Relaxed surfaces of RbTaNb2O8 (P1)

Miller indices refer to the conventional cell with roughly a = 7.3 Å, b = 7.3 Å, c = 7.3 Å, alpha = 61.6°, beta = 61.8°, gamma = 84.0°. A slab's termination, or an adsorbate's site, needn't be the most stable one. Unless it was free, the lattice is the bulk crystal's, which may come from another functional.

A (100) slab (8 Nb, 32 O, 4 Rb and 4 Ta atoms), relaxed in r2SCAN+rVV10 with the first 20 atoms held:
48
Lattice="7.3167 0 0 -3.4699 6.4305 0 0 0 27.133" pbc="T T F"
Rb -0.205 3.862 11.622
Nb 3.444 4.003 11.761
O 3.316 0.192 11.882
O 4.645 2.517 11.851
Nb 5.261 0.698 12.245
Ta 1.594 0.827 12.37
O 2.231 2.591 12.555
O -2.538 5.269 12.729
O -0.348 1.284 12.819
O 2.14 5.179 12.828
O 4.576 0.673 14.313
O -0.251 4.553 14.305
O 1.946 0.597 14.391
O 4.471 3.255 14.567
Nb -2.226 5.002 14.765
Nb 1.433 5.126 14.882
O 2.077 3.334 15.287
O 3.414 5.661 15.253
Ta 3.265 1.82 15.371
Rb -0.4 1.985 15.505
O 3.609 3.599 7.75
O -2.389 6.043 8.03
O 1.125 2.281 8.217
O 2.373 5.939 8.198
Nb 1.783 4.075 8.437
O -0.083 4.614 8.366
Nb -2.05 4.212 8.503
O 5.926 2.316 8.656
Rb 3.486 0.915 8.887
Ta -0.169 0.848 8.954
O 4.715 4.479 10.225
O 2.213 3.922 10.254
O 1.001 0.956 10.53
O 5.905 0.36 10.557
O -1.592 4.877 16.598
O 0.81 5.515 16.566
O 2.005 1.347 16.899
O 4.501 1.935 16.875
Rb 3.218 4.928 18.227
Nb -0.417 4.995 18.183
O 0.771 3.531 18.462
Nb 1.429 1.601 18.618
O -0.536 1.23 18.731
Ta 4.908 1.786 18.686
O -1.754 3.561 18.94
O 0.857 6.331 18.947
O -1.709 6.233 19.111
O 3.09 2.24 19.366

A (201) slab (12 Nb, 48 O, 6 Rb and 6 Ta atoms), relaxed in r2SCAN+rVV10 with the first 24 atoms held:
72
Lattice="7.307 0 0 -1.1263 11.316 0 0 0 25.7475" pbc="T T F"
Rb 2.685 7.727 11.566
O 4.287 3.117 11.689
O 0.338 5.959 11.704
O 3.854 10.308 11.661
Nb 6.182 2.258 11.794
O 4.886 5.938 11.798
O 0.759 1.795 11.969
Ta 2.655 2.018 12.222
Ta 6.21 7.424 12.264
O 1.964 3.911 12.535
O 0.279 8.703 12.542
O 2.572 0.044 12.733
O 5.484 1.038 13.013
O 6.652 3.702 13.223
O 4.96 8.477 13.203
Nb 0.721 4.938 13.472
Nb 4.293 10.361 13.522
O 6.171 10.601 13.794
O 2.054 6.458 13.947
Nb 0.758 10.114 13.939
O 6.58 6.456 14.049
O 3.091 2.092 14.09
O 2.639 9.275 14.074
Rb 4.244 4.667 14.182
O 1.876 1.906 7.419
Rb 6.561 2.51 7.535
O -0.34 8.292 7.696
O 3.449 7.802 7.849
O 4.286 0.708 8.247
O 0.617 4.833 8.304
Nb 1.621 8.168 8.312
Ta 5.341 7.963 8.633
O 4.209 3.549 8.713
Ta 2.987 2.13 8.775
O 4.74 9.82 8.913
O 5.296 6.094 8.986
O 1.995 9.631 9.34
O 1.207 6.987 9.514
Nb 3.566 11.025 9.798
O 1.777 3.009 10.047
Nb 0.949 4.784 10.004
O 5.986 1.061 10.288
Nb 4.635 4.809 10.285
O 2.858 5.274 10.264
O 5.841 8.109 10.441
O 3.156 0.954 10.486
O 6.473 3.842 10.458
Rb -0.289 10.67 10.541
Rb -0.066 1.705 15.216
O 4.909 0.118 15.259
O 1.097 4.275 15.295
O 0.453 8.537 15.293
O 2.095 0.003 15.448
O 4.086 7.123 15.483
Nb 2.306 7.569 15.464
O 5.181 9.379 15.74
Ta 5.995 7.605 15.755
Ta 3.413 1.34 15.932
O 5.741 5.41 16.218
O 4.936 2.746 16.368
O 2.21 2.562 16.816
O 1.671 6.258 16.754
O 2.716 8.825 17.041
Nb 3.95 10.233 17.02
Nb 1.602 4.393 17.111
Nb 5.326 4.212 17.41
O 3.795 0.364 17.516
O 6.341 7.536 17.474
O 3.526 4.569 17.904
O -0.034 4.059 18.035
Rb 0.373 9.852 18.216
O 5.023 10.42 18.385

A (100) slab (12 Nb, 48 O, 6 Rb and 6 Ta atoms), relaxed in r2SCAN+rVV10 with the first 30 atoms held:
72
Lattice="7.3167 0 0 -3.4699 6.4305 0 0 0 33.4875" pbc="T T F"
O -2.538 5.269 12.729
O -0.348 1.284 12.819
O 2.14 5.179 12.828
O 4.576 0.673 14.313
O -0.251 4.553 14.305
O 1.946 0.597 14.391
O 4.471 3.255 14.567
Nb -2.226 5.002 14.765
Nb 1.433 5.126 14.882
O 2.077 3.334 15.287
O 3.414 5.661 15.253
Ta 3.265 1.82 15.371
Rb -0.4 1.985 15.505
O -1.582 4.866 16.606
O 0.815 5.586 16.576
O 2.04 1.254 16.902
O 4.449 1.963 16.875
Rb 3.253 4.855 17.977
Nb -0.415 4.996 18.116
O -0.543 1.185 18.236
O 0.786 3.51 18.206
Nb 1.402 1.69 18.6
Ta 5.052 1.82 18.724
O -1.628 3.584 18.91
O 0.92 6.262 19.084
O 3.11 2.277 19.174
O -1.718 6.172 19.183
O 5.404 1.59 20.745
O 0.718 1.666 20.667
O 3.207 5.546 20.659
O 3.589 3.6 7.782
O -2.403 6.034 8.025
O 1.115 2.285 8.211
O 2.357 5.939 8.184
Nb 1.784 4.072 8.482
Nb -2.056 4.21 8.527
O -0.092 4.612 8.456
O 5.908 2.306 8.574
Rb 3.472 0.913 8.838
Ta -0.193 0.853 8.913
O 2.232 3.927 10.285
O 4.72 4.436 10.251
O 5.884 0.426 10.528
O 0.989 0.95 10.504
Rb -0.209 3.854 11.621
O 3.316 0.201 11.85
Nb 3.455 3.973 11.833
O 4.646 2.535 11.961
Nb 5.256 0.686 12.229
Ta 1.57 0.826 12.32
O 2.214 2.602 12.551
O 0.618 4.238 20.916
Nb 1.248 5.996 21.186
Nb -2.426 6.127 21.243
O -1.793 4.315 21.549
O 3.021 0.218 21.647
Ta -0.607 2.841 21.643
Rb 3.058 2.988 21.848
O 0.437 0.015 22.95
O 1.876 5.86 22.976
O 5.456 2.373 23.218
O 0.617 2.917 23.189
Rb -0.623 5.911 24.621
Nb 3.081 5.982 24.578
Nb 4.894 2.585 24.938
O 4.249 4.524 24.902
O 2.932 2.215 24.981
Ta 1.055 2.779 24.988
O 0.49 0.885 25.323
O 1.716 4.537 25.292
O 5.235 0.793 25.459
O -0.751 3.22 25.678
